Relaxed point defects in Nb2Ta3Ge4 (P21/c)

Each is one defect in a periodic cell, named by the atoms that it adds and removes. Nearby atoms may have rearranged, and its site needn't be the most stable one. Unless it was free, the lattice is the bulk crystal's, which may come from another functional.

One Ta vacancy (Ge24Nb12Ta17), relaxed in r2SCAN:
53
Lattice="-2.5537 -6.858 6.3046 7.1074 -6.858 -0.2104 4.5537 6.858 6.0942" pbc="T T T"
Ta 4.793 -5.552 1.244
Ta 1.106 -2.199 1.638
Ge 6.03 -7.792 2.023
Ge 3.348 -3.468 1.955
Nb 8.029 -5.871 2.659
Ta 5.838 -3.436 2.95
Nb 3.655 -7.937 3.204
Nb 3.746 -0.99 3.191
Ge 5.61 -5.945 3.784
Ge 8.362 -3.358 3.809
Ge 5.686 0.898 3.788
Ge 1.255 -3.355 4.099
Ta 3.447 -4.684 4.44
Ta 3.469 2.215 4.354
Ta 6.984 -8.085 4.538
Ta 6.987 -1.29 4.586
Ge 9.177 0.063 4.879
Ge 2.054 -6.776 5.129
Ge 2.064 0.114 5.108
Ge 4.792 -2.523 5.211
Ge 4.811 4.334 5.213
Ge 4.921 -9.388 5.306
Nb 6.82 -4.56 5.842
Nb 6.772 2.397 5.81
Nb -0.269 -4.61 5.981
Ta 4.593 -6.855 6.056
Nb 9.468 -2.428 6.08
Ta 4.59 0.002 6.069
Ta -2.534 -6.835 6.315
Nb 2.486 -9.204 6.38
Nb 2.335 -2.363 6.356
Ge 4.354 -4.351 6.948
Ge 4.309 2.494 6.941
Ge 4.513 -11.11 7.054
Ge 7.053 -7.199 7.091
Ge 7.123 -0.047 7.082
Ge 0.023 -6.996 7.276
Ta 2.209 -5.632 7.636
Ta 2.122 1.218 7.595
Ta 5.691 -2.17 7.723
Ge 7.85 -3.541 8.077
Ge 0.665 -3.445 8.192
Ge 3.799 -7.849 8.337
Ge 3.535 -0.92 8.351
Nb 5.614 -5.778 8.916
Nb 5.461 1.039 8.986
Ta 3.284 -3.438 9.22
Ta 3.267 3.416 9.23
Nb 1.177 -1.047 9.538
Ge 3.029 0.909 10.101
Ge 5.837 -3.297 10.217
Ta 8.017 -4.64 10.615
Ta 4.402 -1.218 10.892
